Relaxed structures: I41/amd Sn(110) on P213 FeSi(110)

4 cells of Sn(110) on 2 of FeSi(110), with [1-1-1] along [001]; the film is strained by +4.8% and −0.7% in the plane and −1.1% along its normal. The learned potential PET-MAD placed the film on the substrate, for up to three pairs of terminations. DFT then relaxed up to 6 Å on each side of the interface, with the rest of the substrate held and the rest of the film rigid, and the same atoms of each slab alone.

The interface (Fe64Si64Sn24), relaxed in r2SCAN+rVV10:
152
Lattice="4.3987 0 0 0 12.4413 0 0 0 50.4" pbc="T T F"
Si 2.655 6.091 7.27
Si 2.655 12.312 7.27
Fe 0.466 5.555 7.844
Fe 0.466 11.775 7.844
Si 1.746 3.682 7.864
Si 1.746 9.903 7.864
Fe 3.926 3.19 8.495
Fe 3.926 9.41 8.495
Fe 1.729 1.525 8.655
Fe 1.729 7.746 8.655
Si 3.979 1.023 9.18
Si 3.979 7.244 9.18
Fe 2.7 5.338 9.403
Fe 2.7 11.559 9.403
Si 0.408 4.687 9.931
Si 0.408 10.908 9.931
Si 2.605 3.083 10.303
Si 2.605 9.303 10.303
Si 1.801 0.586 10.876
Fe 0.481 2.402 10.87
Si 1.801 6.806 10.876
Fe 0.481 8.622 10.87
Fe 3.907 0.006 11.586
Fe 3.907 6.226 11.586
Fe 1.708 4.657 11.753
Fe 1.708 10.878 11.753
Fe 2.692 2.252 12.429
Si 3.994 4.094 12.432
Fe 2.692 8.473 12.429
Si 3.994 10.314 12.432
Si 0.401 1.555 12.993
Si 0.401 7.776 12.993
Si 2.601 0 13.413
Si 2.601 6.221 13.413
Si 1.798 3.678 13.98
Fe 0.497 5.518 13.98
Si 1.798 9.899 13.98
Fe 0.497 11.739 13.98
Fe 3.902 3.11 14.683
Fe 3.902 9.331 14.683
Fe 1.703 1.555 14.833
Fe 1.703 7.776 14.833
Si 3.997 0.988 15.535
Fe 2.696 5.368 15.535
Si 3.997 7.208 15.535
Fe 2.696 11.588 15.535
Si 0.401 4.665 16.103
Si 0.401 10.886 16.103
Si 2.601 3.11 16.523
Si 2.601 9.331 16.523
Si 1.798 0.568 17.091
Fe 0.497 2.408 17.091
Si 1.798 6.788 17.091
Fe 0.497 8.629 17.091
Fe 3.902 0 17.793
Fe 3.902 6.221 17.793
Fe 1.703 4.665 17.944
Fe 1.703 10.886 17.944
Fe 2.696 2.257 18.646
Si 3.997 4.098 18.646
Fe 2.696 8.478 18.646
Si 3.997 10.319 18.646
Si 0.401 1.555 19.213
Si 0.401 7.776 19.213
Si 2.601 0 19.633
Si 2.601 6.221 19.633
Si 1.798 3.678 20.201
Fe 0.497 5.518 20.201
Si 1.798 9.899 20.201
Fe 0.497 11.739 20.201
Fe 3.902 3.11 20.903
Fe 3.902 9.331 20.903
Fe 1.703 1.555 21.054
Fe 1.703 7.776 21.054
Si 3.997 0.988 21.756
Fe 2.696 5.368 21.756
Si 3.997 7.208 21.756
Fe 2.696 11.588 21.756
Si 0.401 4.665 22.324
Si 0.401 10.886 22.324
Si 2.601 3.11 22.744
Si 2.601 9.331 22.744
Si 1.798 0.568 23.311
Fe 0.497 2.408 23.311
Si 1.798 6.788 23.311
Fe 0.497 8.629 23.311
Fe 3.902 0 24.014
Fe 3.902 6.221 24.014
Fe 1.703 4.665 24.164
Fe 1.703 10.886 24.164
Fe 2.696 2.257 24.866
Si 3.997 4.098 24.866
Fe 2.696 8.478 24.866
Si 3.997 10.319 24.866
Si 0.401 1.555 25.434
Si 0.401 7.776 25.434
Si 2.601 0 25.854
Si 2.601 6.221 25.854
Si 1.798 3.676 26.42
Fe 0.499 5.519 26.422
Si 1.795 9.899 26.417
Fe 0.497 11.741 26.418
Fe 3.909 3.117 27.111
Fe 3.902 9.337 27.111
Fe 1.706 1.55 27.27
Fe 1.702 7.771 27.269
Si 3.996 0.977 27.977
Fe 2.691 5.364 27.974
Si 3.989 7.2 27.968
Fe 2.689 11.584 27.971
Si 0.413 10.916 28.545
Si 0.42 4.692 28.552
Si 2.611 3.117 28.934
Si 2.582 9.339 28.923
Fe 0.515 2.429 29.47
Fe 0.486 8.638 29.478
Si 1.789 0.531 29.586
Si 1.776 6.761 29.557
Fe 3.905 0.038 30.271
Fe 3.9 6.251 30.262
Fe 1.73 4.618 30.431
Fe 1.7 10.831 30.411
Si 3.963 10.343 30.948
Si 4.005 4.09 30.964
Fe 2.711 2.243 31.081
Fe 2.667 8.504 31.068
Si 0.497 1.641 31.543
Si 0.399 7.881 31.571
Sn 2.521 6.344 32.475
Sn 2.946 0.216 32.773
Sn 1.641 9.986 32.973
Sn 1.795 3.583 33.053
Sn 3.856 9.567 34.863
Sn 0.659 0.745 35.012
Sn 4.07 3.721 35.07
Sn 3.055 6.672 35.335
Sn 2.744 1.746 37.071
Sn 0.733 7.857 37.093
Sn 1.636 4.742 37.154
Sn 3.917 11.322 37.166
Sn 0.588 1.85 39.174
Sn 3.887 4.96 39.174
Sn 2.788 8.07 39.174
Sn 1.688 11.181 39.174
Sn 3.344 0.29 41.226
Sn 2.244 3.401 41.226
Sn 1.145 6.511 41.226
Sn 0.045 9.621 41.226
Sn 1.145 0.297 43.208
Sn 0.045 3.407 43.208
Sn 3.344 6.517 43.208
Sn 2.244 9.628 43.208

The strained slab of I41/amd Sn(110) alone (Sn24), relaxed in r2SCAN+rVV10:
24
Lattice="4.3987 0 0 0 12.4413 0 0 0 24" pbc="T T F"
Sn 3.245 0.549 6.803
Sn 1.325 6.67 6.829
Sn 2.271 3.601 7.01
Sn 2.275 9.836 7.163
Sn 1.108 0.659 8.791
Sn 3.455 6.472 8.808
Sn 0.074 3.567 8.979
Sn 0.076 9.81 9
Sn 2.791 2.042 11.02
Sn 1.739 5.114 11.025
Sn 0.57 7.922 11.145
Sn 3.96 11.686 11.152
Sn 0.616 2.015 13.119
Sn 3.915 5.126 13.119
Sn 2.816 8.236 13.119
Sn 1.716 11.346 13.119
Sn 3.372 0.456 15.172
Sn 2.272 3.566 15.172
Sn 1.173 6.677 15.172
Sn 0.073 9.787 15.172
Sn 1.172 0.462 17.154
Sn 0.073 3.573 17.154
Sn 3.372 6.683 17.154
Sn 2.272 9.793 17.154
